Relaxed structures from a DFT study of an adatom of W on free-standing monolayer 2H-WSe2

They can include metastable forms and reference structures, such as a clean host or a free molecule. Learned potentials proposed many of the starting structures, and made any amorphous part.

A slab (Se72W37, charge +1, net moment 1 μB), relaxed in rev-vdW-DF2:
109
Lattice="19.8263 0 0 -9.9132 17.1701 0 0 0 19" pbc="T T F"
Se 4.809 16.131 7.441
Se 13.224 7.656 7.543
Se 11.59 10.485 7.543
Se 9.89 1.907 7.627
Se 13.237 1.957 7.635
Se 16.515 2.067 7.624
Se 8.211 4.749 7.611
Se 11.531 4.763 7.573
Se 14.867 4.809 7.643
Se -3.278 7.642 7.616
Se 6.566 7.598 7.611
Se 9.883 7.614 7.56
Se -4.923 10.512 7.581
Se -1.62 10.504 7.624
Se 1.666 10.488 7.645
Se 4.944 10.473 7.626
Se 8.239 10.466 7.572
Se 3.332 13.346 7.643
Se 6.661 13.347 7.635
Se 9.946 13.332 7.643
Se -6.586 13.372 7.616
Se -3.279 13.377 7.624
Se 0.029 13.371 7.636
Se 8.396 16.13 7.624
Se -1.65 16.231 7.646
Se 1.658 16.244 7.643
Se 3.211 1.907 7.744
Se 6.558 1.906 7.665
Se 1.605 4.689 7.744
Se 4.897 4.735 7.68
Se -1.648 4.754 7.723
Se 0.01 7.611 7.674
Se 3.277 7.588 7.665
Se -8.272 16.227 7.723
Se -4.969 16.235 7.674
Se -0.137 1.829 7.938
W 6.563 17.143 8.93
W 13.16 5.78 9.243
W 11.558 8.581 9.224
W 9.934 11.368 9.243
W 6.618 0.001 9.344
W 9.919 0.016 9.323
W 13.271 0.047 9.284
W 8.24 2.863 9.315
W 11.546 2.883 9.291
W 6.583 5.709 9.315
W 9.886 5.72 9.26
W -3.313 5.779 9.344
W -4.96 8.605 9.258
W -1.65 8.608 9.319
W 1.657 8.592 9.343
W 4.947 8.566 9.315
W 8.244 8.563 9.26
W -6.593 11.434 9.258
W 3.321 11.444 9.323
W 6.618 11.419 9.291
W -3.285 11.458 9.29
W 0.021 11.462 9.318
W -8.217 14.273 9.344
W -4.936 14.298 9.319
W -1.628 14.319 9.318
W 1.685 14.327 9.314
W 5.024 14.331 9.284
W 4.922 2.844 9.381
W 14.852 2.937 9.371
W -0.009 5.732 9.396
W 3.272 5.702 9.381
W 8.318 14.256 9.372
W -6.606 17.158 9.396
W 1.592 2.827 9.474
W 18.006 2.977 9.555
W 9.928 16.967 9.555
Se 11.536 4.803 10.949
Se 9.912 7.63 10.926
Se 13.188 7.673 10.928
Se 11.587 10.446 10.928
Se -4.952 10.496 10.95
Se 8.275 10.45 10.949
Se 5.155 16.33 10.922
W 17.419 0.517 11.039
Se 6.617 1.905 11.028
Se 9.909 1.928 10.992
Se 13.183 1.937 10.991
Se 4.957 4.77 11.039
Se 8.259 4.779 10.979
Se 14.752 4.934 10.967
Se 3.307 7.64 11.027
Se 6.616 7.625 10.979
Se -3.336 7.704 10.992
Se -0.005 7.685 11.032
Se -1.645 10.521 10.992
Se 1.666 10.516 11.012
Se 4.973 10.479 10.992
Se 9.997 13.17 10.967
Se -6.562 13.291 10.992
Se -3.277 13.347 10.992
Se 6.616 13.309 10.99
Se 0.033 13.374 10.999
Se 3.361 13.387 10.978
Se -4.913 16.185 11.032
Se -1.625 16.217 11.012
Se 1.709 16.249 10.978
Se 3.299 1.884 11.102
Se 1.629 4.777 11.102
Se -1.676 4.937 11.122
Se -8.129 16.112 11.121
Se -0.121 1.839 11.233
Se 16.281 2.568 11.556
Se 8.712 15.676 11.559

A slab (Se162W82, charge +1, net moment 1 μB), relaxed in r2SCAN+rVV10:
244
Lattice="29.6926 0 0 -14.8463 25.7145 0 0 0 19" pbc="T T F"
Se 19.772 7.625 7.538
Se 23.087 7.665 7.548
Se 14.817 10.459 7.546
Se 18.127 10.473 7.521
Se 21.44 10.498 7.521
Se 16.484 13.319 7.521
Se 19.8 13.336 7.513
Se -6.58 13.35 7.532
Se -8.224 16.198 7.532
Se 14.84 16.167 7.538
Se 18.162 16.176 7.521
Se 16.531 19.018 7.549
Se 9.763 24.685 7.468
Se 13.178 1.902 7.626
Se 16.487 1.9 7.615
Se 19.792 1.906 7.619
Se 23.115 1.961 7.65
Se 11.51 4.749 7.627
Se 14.816 4.75 7.594
Se 18.119 4.755 7.576
Se 21.42 4.772 7.575
Se -3.286 7.635 7.628
Se 9.858 7.596 7.629
Se 13.16 7.601 7.585
Se 16.465 7.608 7.552
Se -4.933 10.5 7.56
Se -1.629 10.478 7.615
Se 8.218 10.45 7.626
Se 11.513 10.453 7.585
Se -3.273 13.348 7.572
Se 0.022 13.337 7.612
Se 3.307 13.327 7.632
Se 6.587 13.318 7.625
Se 9.872 13.313 7.593
Se 13.172 13.312 7.552
Se -4.92 16.207 7.56
Se -1.62 16.205 7.593
Se 1.674 16.201 7.621
Se 4.96 16.195 7.631
Se 8.239 16.185 7.615
Se 11.528 16.171 7.576
Se 9.898 19.045 7.619
Se 13.193 19.021 7.575
Se -9.869 19.05 7.56
Se -6.573 19.064 7.573
Se -3.272 19.066 7.593
Se 0.029 19.065 7.617
Se 3.327 19.065 7.637
Se 6.615 19.06 7.642
Se -11.526 21.909 7.628
Se -8.236 21.922 7.615
Se -4.935 21.923 7.613
Se -1.629 21.921 7.621
Se 1.678 21.921 7.637
Se 4.983 21.925 7.649
Se 11.606 21.895 7.65
Se -3.301 24.773 7.633
Se 0.009 24.769 7.631
Se 3.318 24.771 7.642
Se 6.544 1.909 7.706
Se 9.864 1.906 7.655
Se 26.382 2.075 7.665
Se 4.895 4.731 7.736
Se 8.202 4.746 7.674
Se 24.735 4.817 7.66
Se 0.005 7.594 7.696
Se 3.276 7.57 7.705
Se 6.562 7.587 7.674
Se 4.934 10.447 7.655
Se 1.657 10.458 7.651
Se 8.284 21.905 7.658
Se 14.889 21.869 7.66
Se 13.339 24.667 7.666
Se -9.917 24.779 7.697
Se -6.611 24.777 7.652
Se 6.616 24.793 7.658
Se 3.206 1.907 7.789
Se 1.605 4.681 7.789
Se -1.65 4.753 7.755
Se -13.204 24.766 7.755
Se -0.13 1.83 7.97
W 11.515 25.696 8.94
W 16.475 5.72 9.238
W 19.766 5.737 9.226
W 23.029 5.795 9.238
W -4.97 8.616 9.242
W 14.827 8.567 9.225
W 18.123 8.581 9.199
W 21.417 8.608 9.197
W 13.183 11.414 9.225
W 16.483 11.421 9.192
W 19.782 11.438 9.181
W -6.608 11.452 9.2
W -3.299 11.452 9.246
W -8.244 14.288 9.188
W -4.942 14.298 9.218
W 11.542 14.265 9.238
W 14.843 14.262 9.199
W 18.147 14.27 9.181
W -9.882 17.124 9.2
W -6.584 17.143 9.218
W 13.202 17.106 9.226
W 16.514 17.101 9.197
W -3.284 17.152 9.246
W 14.884 19.903 9.238
W -11.52 19.96 9.242
W -8.227 19.988 9.246
W 9.898 -0.003 9.311
W 13.2 0.003 9.295
W 16.505 0.009 9.296
W 19.804 0.024 9.309
W 23.149 0.057 9.288
W 8.227 2.849 9.344
W 11.535 2.855 9.301
W 14.837 2.861 9.276
W 18.135 2.873 9.268
W 21.424 2.893 9.28
W 9.877 5.705 9.309
W 13.178 5.711 9.267
W -3.321 5.784 9.348
W -1.662 8.602 9.311
W 1.644 8.578 9.348
W 4.932 8.558 9.344
W 8.23 8.559 9.309
W 11.529 8.561 9.264
W 0.002 11.442 9.291
W 3.297 11.43 9.311
W 6.59 11.419 9.3
W 9.885 11.415 9.266
W -1.64 14.3 9.257
W 1.659 14.295 9.287
W 4.953 14.287 9.295
W 8.246 14.276 9.276
W 6.61 17.146 9.296
W 9.905 17.126 9.268
W 0.016 17.154 9.275
W 3.315 17.153 9.295
W -4.932 20.001 9.257
W -1.632 20.008 9.275
W 1.67 20.012 9.295
W 4.974 20.016 9.309
W 8.273 19.996 9.309
W 11.568 19.964 9.28
W -13.147 22.804 9.348
W -9.878 22.831 9.311
W -6.586 22.853 9.291
W -3.286 22.861 9.287
W 0.017 22.866 9.295
W 3.325 22.871 9.31
W 6.635 22.878 9.313
W 9.975 22.876 9.288
W -8.245 25.706 9.349
W 4.913 2.837 9.412
W 24.706 2.953 9.377
W -0.017 5.728 9.412
W 3.264 5.694 9.412
W 6.575 5.701 9.361
W 13.261 22.777 9.377
W -11.544 25.693 9.412
W 1.585 2.82 9.501
W 27.878 2.976 9.567
W 14.866 25.512 9.567
Se 19.793 13.332 10.849
Se 16.493 1.926 10.945
Se 14.842 4.777 10.926
Se 18.127 4.795 10.909
Se 21.396 4.821 10.915
Se 13.197 7.625 10.917
Se 16.487 7.637 10.885
Se 19.77 7.657 10.871
Se 23.038 7.703 10.894
Se -4.979 10.526 10.893
Se -1.672 10.525 10.948
Se 11.553 10.473 10.917
Se 14.848 10.477 10.878
Se 18.137 10.488 10.855
Se 21.421 10.51 10.858
Se -6.609 13.348 10.867
Se 9.908 13.322 10.925
Se 13.208 13.317 10.885
Se 16.502 13.32 10.855
Se -3.311 13.358 10.906
Se -0.006 13.357 10.943
Se 14.866 16.15 10.871
Se -8.241 16.174 10.867
Se -4.948 16.191 10.892
Se -1.648 16.201 10.924
Se 8.264 16.177 10.945
Se 11.567 16.158 10.909
Se 18.163 16.153 10.858
Se -9.87 18.997 10.894
Se -6.583 19.026 10.906
Se -3.29 19.044 10.924
Se 13.223 18.976 10.915
Se 16.54 18.957 10.894
Se 0.01 19.054 10.947
Se -8.217 21.861 10.949
Se -4.931 21.888 10.943
Se 10.102 24.88 10.904
W 27.282 0.512 11.045
Se 6.607 1.884 11.033
Se 9.905 1.897 10.983
Se 13.2 1.911 10.956
Se 19.778 1.943 10.952
Se 23.044 1.949 10.974
Se 8.251 4.758 11.004
Se 11.55 4.765 10.957
Se 24.611 4.947 10.956
Se 3.285 7.638 11.033
Se 6.597 7.624 11.004
Se 9.9 7.621 10.959
Se -3.353 7.717 10.967
Se -0.024 7.686 11.019
Se 1.64 10.509 10.982
Se 4.946 10.486 10.983
Se 8.252 10.477 10.957
Se 3.301 13.348 10.963
Se 6.605 13.333 10.956
Se 1.655 16.202 10.951
Se 4.96 16.194 10.96
Se 6.619 19.049 10.971
Se 9.922 19.014 10.952
Se 3.315 19.057 10.964
Se 14.94 21.697 10.956
Se -11.49 21.809 10.967
Se 11.56 21.839 10.974
Se -1.637 21.904 10.951
Se 1.666 21.914 10.964
Se 4.981 21.923 10.976
Se 8.307 21.93 10.957
Se -9.852 24.708 11.019
Se -6.575 24.737 10.983
Se -3.286 24.756 10.963
Se 0.009 24.77 10.961
Se 3.311 24.78 10.971
Se 6.65 24.801 10.958
Se 3.29 1.869 11.11
Se 1.614 4.772 11.109
Se 4.944 4.759 11.059
Se -1.689 4.939 11.112
Se -13.064 24.64 11.111
Se -0.132 1.83 11.241
Se 26.142 2.562 11.531
Se 13.64 24.215 11.532

A slab (Se72W37), relaxed in rev-vdW-DF2:
109
Lattice="19.8263 0 0 -9.9132 17.1701 0 0 0 19" pbc="T T F"
Se 4.762 16.105 7.429
Se 11.533 4.766 7.621
Se 9.884 7.614 7.609
Se 13.226 7.657 7.594
Se -4.921 10.513 7.627
Se 8.242 10.466 7.62
Se 11.592 10.486 7.593
Se 6.552 1.905 7.715
Se 9.885 1.908 7.668
Se 13.238 1.964 7.673
Se 16.519 2.073 7.704
Se 4.891 4.731 7.735
Se 8.208 4.749 7.66
Se 14.874 4.817 7.696
Se -3.277 7.647 7.667
Se 0.01 7.614 7.727
Se 3.274 7.582 7.715
Se 6.565 7.595 7.66
Se -1.621 10.504 7.669
Se 1.662 10.484 7.686
Se 4.942 10.467 7.667
Se 3.323 13.332 7.674
Se 6.668 13.343 7.672
Se 9.957 13.333 7.695
Se -6.581 13.37 7.666
Se -3.279 13.376 7.669
Se 0.023 13.368 7.672
Se 8.404 16.128 7.7
Se -4.966 16.234 7.726
Se -1.655 16.229 7.687
Se 1.642 16.243 7.674
Se 3.2 1.902 7.808
Se 1.595 4.682 7.809
Se -1.646 4.766 7.782
Se -8.261 16.224 7.781
Se -0.168 1.811 8.034
W 6.503 17.104 8.94
W 13.268 0.035 9.301
W 11.542 2.88 9.331
W 9.886 5.719 9.307
W 13.162 5.782 9.293
W -4.959 8.612 9.307
W 8.244 8.563 9.306
W 11.559 8.581 9.272
W -6.587 11.431 9.307
W 6.613 11.417 9.33
W 9.937 11.369 9.292
W -3.283 11.459 9.336
W 1.679 14.324 9.344
W 5.012 14.334 9.3
W 9.912 0.015 9.361
W 4.919 2.842 9.435
W 8.238 2.861 9.361
W 14.838 2.951 9.423
W 3.268 5.701 9.435
W 6.581 5.707 9.364
W -3.308 5.797 9.403
W -1.65 8.615 9.369
W 1.657 8.598 9.391
W 4.945 8.565 9.361
W 3.317 11.437 9.361
W 0.021 11.464 9.36
W 8.323 14.236 9.422
W -8.199 14.268 9.402
W -4.929 14.295 9.369
W -1.627 14.318 9.36
W -3.291 17.168 9.391
W 1.582 2.821 9.539
W -0.012 5.748 9.456
W -6.593 17.148 9.456
W 17.999 3.034 9.648
W 9.971 16.932 9.646
Se 5.152 16.328 10.95
W 17.422 0.52 10.988
Se 9.91 1.925 11.033
Se 13.179 1.924 11.025
Se 8.259 4.778 11.025
Se 11.537 4.797 10.992
Se 14.752 4.94 11.023
Se 6.615 7.625 11.025
Se 9.911 7.63 10.972
Se -3.338 7.72 11.045
Se 13.188 7.675 10.975
Se 11.589 10.445 10.975
Se -4.948 10.498 10.999
Se -1.642 10.528 11.038
Se 4.97 10.481 11.032
Se 8.271 10.454 10.992
Se 10.002 13.167 11.022
Se -6.549 13.281 11.044
Se -3.269 13.346 11.038
Se 6.603 13.312 11.023
Se 0.038 13.376 11.037
Se 3.361 13.39 11.004
Se 1.711 16.247 11.005
Se 6.619 1.903 11.076
Se 4.956 4.769 11.09
Se 3.306 7.642 11.075
Se -0.001 7.702 11.085
Se 1.666 10.523 11.056
Se -4.897 16.18 11.085
Se -1.619 16.213 11.056
Se 3.299 1.879 11.159
Se 1.625 4.779 11.159
Se -1.674 4.986 11.2
Se -8.086 16.089 11.197
Se -0.13 1.833 11.285
Se 16.296 2.573 11.571
Se 8.724 15.687 11.571

A slab (Se162W82), relaxed in r2SCAN+rVV10:
244
Lattice="29.6926 0 0 -14.8463 25.7145 0 0 0 19" pbc="T T F"
Se 9.717 24.658 7.453
Se 14.815 4.75 7.634
Se 18.12 4.757 7.616
Se 21.424 4.775 7.619
Se 13.159 7.6 7.626
Se 16.465 7.608 7.594
Se 19.774 7.626 7.581
Se 23.089 7.667 7.595
Se -4.932 10.505 7.602
Se 11.512 10.452 7.626
Se 14.817 10.459 7.587
Se 18.128 10.473 7.563
Se 21.441 10.499 7.563
Se 9.872 13.312 7.632
Se 13.173 13.312 7.592
Se 16.485 13.319 7.562
Se 19.801 13.336 7.553
Se -6.579 13.352 7.572
Se -3.272 13.35 7.611
Se -8.222 16.198 7.572
Se -4.919 16.208 7.597
Se -1.62 16.206 7.629
Se 8.238 16.183 7.65
Se 11.53 16.171 7.614
Se 14.842 16.169 7.579
Se 18.164 16.176 7.562
Se -9.865 19.048 7.602
Se 13.198 19.023 7.617
Se 16.535 19.019 7.594
Se -6.57 19.063 7.611
Se -3.271 19.066 7.629
Se 0.027 19.064 7.65
Se 9.861 1.906 7.699
Se 13.175 1.902 7.665
Se 16.484 1.9 7.652
Se 19.79 1.908 7.652
Se 23.118 1.968 7.685
Se 26.387 2.083 7.741
Se 8.197 4.744 7.721
Se 11.507 4.749 7.669
Se 24.741 4.827 7.71
Se -3.286 7.644 7.678
Se 0.005 7.6 7.748
Se 6.558 7.583 7.72
Se 9.855 7.594 7.672
Se 4.932 10.444 7.697
Se 8.216 10.447 7.668
Se -1.629 10.483 7.659
Se 1.656 10.46 7.694
Se 0.022 13.338 7.651
Se 3.306 13.326 7.67
Se 6.585 13.316 7.663
Se 1.672 16.2 7.655
Se 4.957 16.193 7.664
Se 9.897 19.041 7.65
Se 3.323 19.062 7.668
Se 6.61 19.054 7.671
Se -11.519 21.905 7.678
Se -8.232 21.92 7.659
Se -4.934 21.922 7.652
Se -1.63 21.92 7.656
Se 1.674 21.919 7.669
Se 4.975 21.92 7.674
Se 8.273 21.892 7.681
Se 11.614 21.894 7.684
Se 14.902 21.87 7.709
Se 13.349 24.666 7.739
Se -9.911 24.777 7.749
Se -6.609 24.776 7.695
Se -3.302 24.772 7.672
Se 0.006 24.769 7.666
Se 3.31 24.769 7.672
Se 6.6 24.791 7.682
Se 6.539 1.907 7.756
Se 4.887 4.726 7.79
Se -1.647 4.766 7.814
Se 3.271 7.566 7.755
Se -13.192 24.762 7.814
Se 3.196 1.901 7.853
Se 1.594 4.674 7.853
Se -0.16 1.812 8.066
W 11.455 25.659 8.947
W 18.124 8.581 9.241
W 21.417 8.611 9.24
W 16.483 11.421 9.232
W 19.783 11.439 9.222
W -6.608 11.456 9.241
W -8.243 14.289 9.228
W 14.844 14.262 9.239
W 18.148 14.27 9.221
W -9.878 17.121 9.241
W 16.517 17.099 9.239
W 13.2 0.002 9.333
W 16.501 0.007 9.33
W 19.794 0.023 9.338
W 23.143 0.045 9.302
W 11.534 2.853 9.342
W 14.835 2.86 9.314
W 18.133 2.871 9.304
W 21.42 2.889 9.315
W 13.177 5.71 9.307
W 16.475 5.72 9.277
W 19.766 5.737 9.267
W 23.032 5.8 9.286
W -4.971 8.627 9.288
W 11.528 8.56 9.305
W 14.827 8.567 9.265
W 0.003 11.449 9.333
W 6.589 11.419 9.34
W 9.884 11.414 9.306
W 13.183 11.414 9.265
W -3.3 11.46 9.288
W -4.941 14.301 9.257
W -1.64 14.303 9.295
W 1.659 14.298 9.323
W 4.952 14.288 9.331
W 8.245 14.275 9.312
W 11.541 14.264 9.276
W -6.581 17.142 9.257
W 6.607 17.144 9.328
W 9.903 17.125 9.302
W 13.202 17.106 9.265
W -3.283 17.153 9.282
W 0.016 17.155 9.309
W 3.313 17.153 9.328
W 14.889 19.903 9.284
W -11.511 19.953 9.287
W -8.221 19.984 9.288
W -4.929 20 9.295
W -1.631 20.008 9.31
W 1.668 20.011 9.327
W 4.969 20.013 9.338
W 8.267 19.988 9.337
W 11.562 19.962 9.313
W -6.58 22.85 9.334
W -3.284 22.859 9.325
W 0.015 22.865 9.329
W 3.321 22.869 9.339
W 6.626 22.873 9.335
W 9.961 22.877 9.301
W 8.226 2.847 9.39
W 24.693 2.968 9.426
W 6.572 5.699 9.41
W 9.876 5.704 9.352
W -3.317 5.804 9.405
W -1.662 8.614 9.36
W 1.645 8.587 9.396
W 4.93 8.558 9.389
W 8.228 8.558 9.352
W 3.297 11.434 9.352
W -13.128 22.796 9.405
W -9.868 22.825 9.36
W 13.267 22.758 9.425
W -8.237 25.702 9.397
W -4.946 25.71 9.353
W 4.911 2.834 9.467
W -0.019 5.746 9.472
W 3.26 5.694 9.466
W -11.53 25.682 9.472
W 1.575 2.814 9.567
W 27.869 3.032 9.662
W 14.908 25.477 9.661
Se 18.127 4.792 10.948
Se 16.487 7.636 10.925
Se 19.77 7.656 10.912
Se 23.037 7.707 10.938
Se -4.98 10.536 10.937
Se 14.847 10.477 10.918
Se 18.137 10.489 10.896
Se 21.421 10.513 10.9
Se 13.207 13.318 10.924
Se 16.502 13.32 10.895
Se 19.794 13.333 10.889
Se -6.607 13.352 10.907
Se -3.31 13.364 10.945
Se -8.237 16.174 10.907
Se -4.945 16.193 10.93
Se 11.564 16.159 10.946
Se 14.865 16.15 10.911
Se 18.165 16.152 10.899
Se -9.862 18.991 10.937
Se -6.577 19.023 10.946
Se 16.543 18.953 10.937
Se 10.098 24.877 10.926
W 27.292 0.517 10.988
Se 9.907 1.895 11.026
Se 13.201 1.909 10.995
Se 16.493 1.923 10.981
Se 19.776 1.938 10.986
Se 23.04 1.935 11.005
Se 8.251 4.757 11.049
Se 11.549 4.764 10.998
Se 14.842 4.775 10.964
Se 21.397 4.815 10.954
Se 24.61 4.953 11.01
Se 6.595 7.625 11.048
Se 9.899 7.62 11.001
Se 13.197 7.625 10.957
Se -3.357 7.737 11.018
Se -1.672 10.537 10.993
Se 1.64 10.519 11.026
Se 4.945 10.489 11.024
Se 8.251 10.478 10.997
Se 11.552 10.474 10.956
Se 6.604 13.335 10.993
Se 9.907 13.323 10.963
Se -0.006 13.364 10.982
Se 3.3 13.352 11.001
Se -1.647 16.204 10.961
Se 1.655 16.205 10.985
Se 4.959 16.196 10.994
Se 8.262 16.179 10.979
Se -3.286 19.043 10.961
Se 6.615 19.049 11.002
Se 9.917 19.014 10.984
Se 13.218 18.979 10.953
Se 0.011 19.054 10.981
Se 3.314 19.058 10.995
Se 14.945 21.693 11.008
Se -11.475 21.796 11.018
Se 11.547 21.842 11.004
Se -8.207 21.855 10.993
Se -4.925 21.885 10.983
Se -1.634 21.902 10.986
Se 1.666 21.912 10.996
Se 4.979 21.922 11.004
Se 8.303 21.929 10.977
Se -6.566 24.733 11.027
Se -3.283 24.754 11.002
Se 0.009 24.768 10.996
Se 3.308 24.775 11.003
Se 6.647 24.797 10.978
Se 6.61 1.88 11.082
Se 4.941 4.758 11.11
Se 3.284 7.642 11.081
Se -0.022 7.706 11.071
Se -9.834 24.7 11.072
Se 3.29 1.864 11.167
Se 1.61 4.775 11.167
Se -1.689 4.99 11.189
Se -13.021 24.615 11.188
Se -0.138 1.826 11.294
Se 26.157 2.566 11.544
Se 13.651 24.224 11.547

A slab (Se72W37, charge -1, net moment 1 μB), relaxed in r2SCAN+rVV10:
109
Lattice="19.7951 0 0 -9.8975 17.143 0 0 0 19" pbc="T T F"
Se -8.004 16.05 7.41
Se 6.627 1.905 7.723
Se 3.273 1.958 7.73
Se 8.295 4.744 7.724
Se 4.974 4.758 7.687
Se -0.025 7.635 7.732
Se 3.291 7.643 7.662
Se 6.624 7.604 7.677
Se 9.937 7.587 7.724
Se -4.951 10.462 7.741
Se -1.674 10.484 7.728
Se 1.618 10.494 7.691
Se 4.924 10.472 7.662
Se 8.264 10.457 7.687
Se 11.561 10.452 7.723
Se -6.598 13.297 7.719
Se -3.308 13.338 7.722
Se 3.273 13.347 7.732
Se 9.838 13.33 7.73
Se -0.019 13.351 7.728
Se -4.917 16.209 7.719
Se -1.638 16.199 7.741
Se 9.951 1.903 7.776
Se -0.013 2.054 7.794
Se 11.608 4.727 7.798
Se -1.659 4.771 7.833
Se 1.638 4.806 7.759
Se -3.309 7.602 7.788
Se 13.225 7.573 7.776
Se 6.554 13.321 7.76
Se 8.113 16.128 7.795
Se 1.659 16.207 7.789
Se 4.937 16.194 7.833
Se 13.293 1.899 7.873
Se 14.899 4.682 7.873
Se 16.643 1.82 8.086
W -9.7 17.03 8.972
W 3.257 0.005 9.318
W 3.344 5.77 9.344
W 4.954 8.569 9.324
W 6.573 11.362 9.344
W 11.522 14.319 9.318
W 6.609 0.011 9.397
W 4.97 2.866 9.371
W 8.266 2.855 9.405
W 6.62 5.711 9.356
W 9.921 5.701 9.411
W -4.952 8.586 9.434
W -1.652 8.603 9.414
W 1.652 8.599 9.357
W 8.262 8.554 9.356
W 11.558 8.557 9.405
W -3.314 11.443 9.399
W -0.018 11.439 9.381
W 3.277 11.413 9.357
W 9.901 11.406 9.371
W 13.193 11.414 9.397
W -4.96 14.292 9.373
W -1.67 14.291 9.399
W 1.621 14.272 9.415
W -0.015 17.138 9.434
W 11.578 2.839 9.48
W 1.671 2.949 9.468
W -3.285 5.744 9.504
W 13.228 5.697 9.48
W -0.003 5.789 9.451
W 8.179 14.222 9.469
W 4.883 14.251 9.451
W 3.28 17.115 9.505
W 14.907 2.822 9.588
W -1.514 3.06 9.692
W 6.49 16.924 9.693
W 18.879 0.529 10.9
Se 3.33 1.9 11.034
Se 4.971 4.779 11.019
Se 6.599 7.619 11.005
Se 3.326 7.659 11.009
Se 4.927 10.433 11.009
Se 8.244 10.448 11.02
Se 1.641 10.481 11.031
Se 9.917 13.31 11.034
Se -6.643 13.366 11.016
Se -4.999 16.213 11.016
Se -8.399 16.278 10.976
Se 6.597 1.915 11.057
Se 9.882 1.899 11.102
Se 8.246 4.768 11.054
Se 11.545 4.763 11.118
Se 1.753 4.921 11.057
Se 9.891 7.617 11.054
Se 13.194 7.635 11.102
Se -3.3 7.693 11.113
Se 0.031 7.708 11.075
Se -4.958 10.507 11.08
Se -1.658 10.511 11.065
Se 11.538 10.472 11.057
Se 6.513 13.164 11.057
Se -0.035 13.323 11.065
Se 3.238 13.262 11.075
Se -3.331 13.352 11.059
Se -1.681 16.184 11.08
Se 1.585 16.154 11.113
Se 13.193 1.879 11.189
Se 14.867 4.779 11.189
Se -1.631 4.989 11.243
Se 4.761 16.061 11.244
Se 16.597 1.847 11.3
Se 0.198 2.546 11.589
Se 7.791 15.699 11.59

A slab (Se72W37, charge -1, net moment 1 μB), relaxed in rev-vdW-DF2:
109
Lattice="19.8263 0 0 -9.9132 17.1701 0 0 0 19" pbc="T T F"
Se -8.018 16.076 7.387
Se 3.294 7.654 7.639
Se 4.932 10.49 7.639
Se 6.635 1.906 7.703
Se 3.271 1.96 7.713
Se 1.637 4.809 7.742
Se 4.979 4.763 7.665
Se 8.308 4.751 7.701
Se -0.026 7.644 7.712
Se 6.634 7.617 7.654
Se 9.953 7.6 7.701
Se -4.958 10.479 7.72
Se -1.677 10.5 7.708
Se 1.62 10.511 7.669
Se 8.278 10.476 7.665
Se 11.579 10.471 7.703
Se -6.611 13.32 7.701
Se 6.567 13.348 7.742
Se -3.314 13.36 7.701
Se -0.018 13.372 7.708
Se 3.28 13.371 7.712
Se 9.852 13.357 7.713
Se -4.928 16.236 7.7
Se -1.641 16.225 7.72
Se 9.967 1.905 7.755
Se -0.018 2.051 7.773
Se 11.628 4.734 7.776
Se -1.661 4.773 7.812
Se -3.313 7.612 7.769
Se 13.247 7.586 7.755
Se 1.665 16.233 7.769
Se 4.949 16.222 7.812
Se 8.129 16.16 7.773
Se 13.316 1.9 7.852
Se 14.926 4.688 7.852
Se 16.677 1.818 8.075
W -9.711 17.054 8.979
W 3.256 0.003 9.317
W 6.63 5.719 9.349
W 3.35 5.779 9.338
W 4.961 8.583 9.317
W 8.275 8.569 9.349
W 6.584 11.38 9.338
W 11.538 14.349 9.317
W 6.62 0.011 9.394
W 4.976 2.87 9.367
W 8.278 2.859 9.399
W 9.937 5.71 9.404
W -0.005 5.796 9.449
W -4.96 8.6 9.429
W -1.654 8.616 9.411
W 1.655 8.612 9.351
W 11.576 8.571 9.399
W 3.283 11.431 9.351
W 9.916 11.426 9.367
W 13.214 11.432 9.394
W -3.319 11.462 9.395
W -0.018 11.457 9.376
W -4.969 14.315 9.369
W -1.672 14.314 9.394
W 1.624 14.294 9.41
W 4.891 14.277 9.449
W -0.014 17.165 9.429
W 11.597 2.842 9.474
W 1.664 2.946 9.468
W 13.25 5.706 9.474
W -3.287 5.751 9.502
W 8.194 14.256 9.468
W 3.289 17.142 9.501
W 14.931 2.827 9.583
W -1.512 3.068 9.692
W 6.5 16.945 9.692
W 18.911 0.529 10.921
Se 3.333 1.901 11.048
Se 4.977 4.787 11.03
Se 6.609 7.631 11.014
Se 3.331 7.672 11.019
Se 4.935 10.45 11.019
Se 1.644 10.498 11.042
Se 8.256 10.466 11.03
Se 9.933 13.333 11.048
Se -6.654 13.388 11.029
Se -5.008 16.239 11.029
Se -8.411 16.303 11.006
Se 6.607 1.919 11.068
Se 9.898 1.902 11.113
Se 8.258 4.777 11.063
Se 11.563 4.771 11.127
Se 1.757 4.929 11.068
Se 9.906 7.63 11.063
Se 13.215 7.647 11.113
Se -3.305 7.705 11.125
Se 0.032 7.721 11.088
Se -4.966 10.523 11.092
Se -1.66 10.528 11.077
Se 11.555 10.489 11.068
Se 6.523 13.184 11.068
Se -0.035 13.344 11.077
Se 3.243 13.282 11.087
Se -3.337 13.373 11.071
Se -1.683 16.209 11.092
Se 1.588 16.18 11.125
Se 13.213 1.882 11.201
Se 14.89 4.786 11.201
Se 16.622 1.85 11.311
Se -1.634 4.999 11.263
Se 4.767 16.085 11.262
Se 0.198 2.558 11.613
Se 7.797 15.72 11.613
